Relaxed structures: I4/m Nb4N5(001) on Fm-3m TaN(100)

1 cell of Nb4N5(001) on 5 of TaN(100), with [010] along [01-3]; the film is strained by +1.1% and +1.1% in the plane and −0.2% along its normal. The learned potential PET-MAD placed the film on the substrate, for up to three pairs of terminations. DFT then relaxed up to 6 Å on each side of the interface, with the rest of the substrate held and the rest of the film rigid, and the same atoms of each slab alone.

The interface (60 N, 24 Nb and 30 Ta atoms), relaxed in r2SCAN+rVV10:
114
Lattice="3.1032 6.2063 0 -6.2063 3.1032 0 0 0 38.4" pbc="T T F"
N -3.381 3.003 7.064
N -0.277 3.003 7.064
N -3.381 6.106 7.064
N -0.277 6.106 7.064
N 2.826 6.106 7.064
Ta -1.831 1.448 7.425
Ta -4.934 4.551 7.425
Ta -1.831 4.551 7.425
Ta 1.272 4.551 7.425
Ta -1.831 7.654 7.425
Ta -3.341 3.025 9.35
Ta -0.238 3.025 9.35
Ta -3.341 6.128 9.35
Ta -0.238 6.128 9.35
Ta 2.865 6.128 9.35
N -1.789 1.476 9.601
N -4.892 4.58 9.601
N -1.789 4.58 9.601
N 1.314 4.58 9.601
N -1.789 7.683 9.601
N -3.404 3.011 11.605
N -0.301 3.011 11.605
N -3.404 6.114 11.605
N -0.301 6.114 11.605
N 2.802 6.114 11.605
Ta -1.844 1.462 11.816
Ta -4.947 4.565 11.816
Ta -1.844 4.565 11.816
Ta 1.259 4.565 11.816
Ta -1.844 7.668 11.816
Ta 0.033 0.09 13.791
Ta -3.086 3.175 13.794
Ta 0.032 3.2 13.812
Ta -3.082 6.289 13.797
Ta 0.016 6.277 13.823
N -1.533 1.634 14.078
N -4.647 4.739 14.123
N -1.557 4.716 14.149
N -1.55 7.826 14.133
N 1.57 4.739 14.153
N -0.061 0.136 16.011
N -3.159 3.052 16.018
N 0.032 3.142 16.124
N -3.153 6.237 16.074
N -0.107 6.254 16.11
Ta -1.625 1.595 16.272
Ta -4.611 4.608 16.332
Ta -1.731 7.849 16.338
Ta -1.641 4.607 16.353
Ta 1.535 4.768 16.358
Ta -0.251 3.138 18.391
Ta -3.083 3.206 18.36
N -4.788 4.74 18.448
Ta -3.118 6.235 18.391
Ta 3.041 6.175 18.368
Ta 0.222 6.253 18.379
N -1.456 7.744 18.443
N -1.558 1.595 18.5
N 1.487 4.521 18.495
N -1.511 4.857 18.483
N -6.14 3.14 20.517
N -3.207 3.14 20.517
N -0.036 3.196 20.539
N 0 6.188 20.536
Nb -1.637 4.646 20.634
Nb 1.595 4.737 20.642
Nb -4.663 4.811 20.627
N -3.124 6.242 20.609
Nb -1.582 7.676 20.62
N -1.568 1.586 22.707
Nb -0.058 2.994 22.717
Nb -2.998 3.121 22.698
N -4.651 4.624 22.693
N -1.491 4.704 22.707
N 1.461 4.672 22.709
Nb 2.966 6.257 22.697
Nb 0.024 6.382 22.716
N -1.587 7.857 22.69
Nb -1.693 4.721 24.774
Nb 1.657 4.657 24.775
Nb -4.651 4.792 24.773
N -3.12 6.24 24.808
Nb -1.586 7.687 24.773
N -6.156 3.142 24.856
N -3.186 3.13 24.856
N -0.019 3.207 24.857
N -0.015 6.17 24.857
N -1.567 1.584 26.954
Nb -0.04 3.021 26.968
Nb -3.002 3.116 26.968
N -4.678 4.607 26.954
N -1.488 4.689 26.954
N 1.454 4.688 26.955
Nb 2.968 6.26 26.97
Nb 0.007 6.351 26.965
N -1.56 7.877 26.955
N 0.003 0.057 29.113
N -3.134 3.11 29.111
N -0.036 3.153 29.113
Nb 1.646 4.619 29.088
Nb -4.598 4.794 29.091
Nb -1.675 4.756 29.092
N -3.117 6.238 29.067
N 0.01 6.222 29.112
Nb -1.636 7.681 29.091
Nb 0.055 3.083 31.063
Nb -3.069 3.21 31.063
Nb 3.047 6.158 31.067
Nb -0.082 6.289 31.065
N -4.725 4.585 31.261
N -1.466 4.63 31.26
N 1.435 4.745 31.261
N -1.505 7.886 31.262
N -1.564 1.585 31.369

The strained slab of I4/m Nb4N5(001) alone (30 N and 24 Nb atoms), relaxed in r2SCAN+rVV10:
54
Lattice="3.1032 6.2063 0 -6.2063 3.1032 0 0 0 24" pbc="T T F"
N -3.276 6.148 6.457
N -3.401 3.066 6.647
N -0.151 3.171 6.648
N -0.195 6.021 6.648
N 3.056 6.128 6.646
Nb -1.803 4.566 6.806
Nb 1.458 4.627 6.806
Nb -4.86 4.672 6.806
Nb -1.694 7.623 6.806
N -1.725 1.493 8.812
Nb -0.233 2.92 8.787
Nb -3.152 2.985 8.787
N -4.809 4.563 8.778
N -1.692 4.615 8.777
N 1.345 4.577 8.778
Nb 2.805 6.207 8.786
Nb -0.114 6.273 8.787
N -1.744 7.733 8.778
Nb -1.834 4.614 10.876
Nb 1.489 4.578 10.877
Nb -4.812 4.704 10.876
N -3.276 6.148 10.906
Nb -1.74 7.592 10.876
N -3.357 3.056 10.956
N -0.163 3.127 10.955
N -0.183 6.066 10.955
N 3.012 6.136 10.956
N -1.724 1.492 13.046
N -4.835 4.515 13.046
N -1.645 4.597 13.046
N 1.297 4.596 13.047
N -1.717 7.786 13.047
Nb -0.197 2.93 13.06
Nb -3.159 3.025 13.059
Nb 2.811 6.168 13.061
Nb -0.15 6.26 13.057
N -3.291 3.019 15.203
N -0.193 3.062 15.204
Nb 1.489 4.527 15.18
Nb -4.755 4.702 15.182
Nb -1.832 4.665 15.184
N -3.274 6.146 15.159
N -0.147 6.13 15.203
N 2.949 6.172 15.204
Nb -1.793 7.589 15.182
Nb -0.101 2.991 17.155
Nb -3.226 3.119 17.155
Nb 2.89 6.067 17.159
Nb -0.239 6.198 17.157
N -4.882 4.493 17.352
N -1.623 4.539 17.352
N 1.278 4.653 17.353
N -1.662 7.795 17.354
N -1.721 1.494 17.46
